Relaxed structures: PbSnO3/BaSn0.25Ti0.75O3 on PbSnO3(001)

Each layer is strained to the substrate's lattice, and an alloy is one ordered cell. In a superlattice, the layers' middles were held while the interfaces relaxed.

Bulk BaSn0.25Ti0.75O3, strained in its (001) plane, started from a⁻a⁻c⁻ tilts (BaSn0.25Ti0.75O3), relaxed in r2SCAN:
{"group": "P4/mmm", "cell": {"a": 5.759, "c": 7.998}, "sites": [["Ba", "4i", 0, 0.5, 0.2539], ["O", "2g", 0, 0, 0.2575], ["O", "2h", 0.5, 0.5, 0.2523], ["O", "4j", 0.2563, 0.2563, 0], ["O", "4k", 0.2502, 0.2502, 0.5], ["Sn", "1a", 0, 0, 0], ["Ti", "1b", 0, 0, 0.5], ["Ti", "1c", 0.5, 0.5, 0], ["Ti", "1d", 0.5, 0.5, 0.5]]}

A superlattice of the two layers (11 Ba, 72 O, 13 Pb, 16 Sn and 8 Ti atoms), relaxed in r2SCAN:
120
Lattice="5.759 0 0 0 5.759 0 -0.0001 -0.0002 48.398" pbc="T T T"
O 4.41 1.529 0.093
O 4.231 4.408 0.093
Ba 2.887 0.045 2.047
Ba 5.752 2.927 2.047
O 2.807 2.852 2.065
O 0.072 5.731 2.061
Ti 0.013 0.161 4.002
O 1.399 1.391 4.039
O 4.362 1.373 3.994
Ti 2.866 3.037 4.026
O 4.273 4.248 3.999
O 1.483 4.268 4.043
O 5.748 5.728 5.95
Ba 2.884 0.036 5.993
O 2.887 2.858 6.003
Ba 5.753 2.912 5.993
Sn 0 0 7.997
O 1.476 1.476 7.997
O 4.283 1.476 7.997
Ti 2.879 2.879 7.997
O 1.476 4.283 7.997
O 4.283 4.283 7.997
Ba 2.88 0 10.028
Ba 0 2.879 10.028
O 2.879 2.879 10.015
O 0 0 10.057
Ti 0 0 11.996
O 1.441 1.441 11.996
O 4.318 1.441 11.996
Ti 2.879 2.879 11.996
O 1.441 4.318 11.996
O 4.318 4.318 11.996
O 0 0 13.935
Ba 2.879 0 13.964
Ba 0 2.879 13.964
O 2.879 2.879 13.977
O 1.476 1.473 15.988
O 4.284 1.477 15.996
Ti 2.883 2.882 15.984
O 1.476 4.282 15.982
O 4.283 4.279 15.991
Sn 0.004 5.758 15.994
Ba 2.911 0.005 18.009
Ba 0.035 2.877 17.998
O 2.841 2.885 17.998
O 5.742 5.745 18.049
O 4.249 1.474 19.942
Ti 0.165 0.003 19.999
O 1.369 1.39 19.998
Ti 3.032 2.899 19.966
O 1.368 4.345 20.016
O 4.241 4.276 19.966
O 5.552 0.017 21.934
Pb 3.052 0.145 21.915
O 2.93 2.759 21.936
Ba 0.049 2.908 21.942
O 1.645 4.514 23.807
O 1.253 1.617 23.975
Sn 2.87 2.874 24.004
Sn 0.024 5.757 24.01
O 4.124 1.231 24.086
O 4.516 4.118 24.141
Pb 2.822 5.625 25.997
Pb 0.009 2.926 26.055
O 2.595 3.047 26.052
O 0.305 5.599 26.054
O 4.13 1.255 27.821
O 4.524 4.121 27.885
Sn 5.738 0.014 28.088
Sn 2.898 2.874 28.09
O 1.255 1.626 28.281
O 1.625 4.503 28.339
Pb 2.839 0.075 30.11
O 3.239 2.836 30.121
Pb 0.033 2.974 30.1
O 5.402 5.728 30.12
O 1.3 1.577 31.855
O 1.579 4.456 31.855
Sn 0 0 32.148
Sn 2.879 2.879 32.148
O 4.18 1.302 32.442
O 4.459 4.182 32.442
O 0.37 0.029 34.18
Pb 5.709 2.81 34.18
O 2.51 2.908 34.18
Pb 2.929 5.689 34.18
O 4.18 1.302 35.918
O 4.459 4.182 35.918
Sn 0 0 36.211
Sn 2.879 2.879 36.211
O 1.3 1.577 36.504
O 1.579 4.456 36.504
Pb 2.83 0.069 38.242
Pb 0.05 2.949 38.242
O 3.249 2.85 38.242
O 5.389 5.73 38.242
O 1.294 1.579 39.99
O 1.586 4.459 39.99
Sn 2.889 2.873 40.261
Sn 5.749 5.753 40.26
O 4.169 1.288 40.548
O 4.469 4.168 40.547
O 0.353 0.032 42.287
Pb 5.744 2.782 42.295
O 2.527 2.913 42.288
Pb 2.893 5.66 42.295
O 4.089 1.198 44.12
O 4.549 4.077 44.121
Sn 2.861 2.869 44.314
Sn 0.018 5.748 44.312
O 1.21 1.652 44.537
O 1.67 4.532 44.536
O 3.172 2.799 46.335
O 5.466 5.679 46.332
Pb 2.93 0.092 46.363
Pb 5.705 2.971 46.364
O 1.531 1.35 48.271
O 1.348 4.231 48.271
Sn 5.753 0.011 48.371
Sn 2.885 2.89 48.379
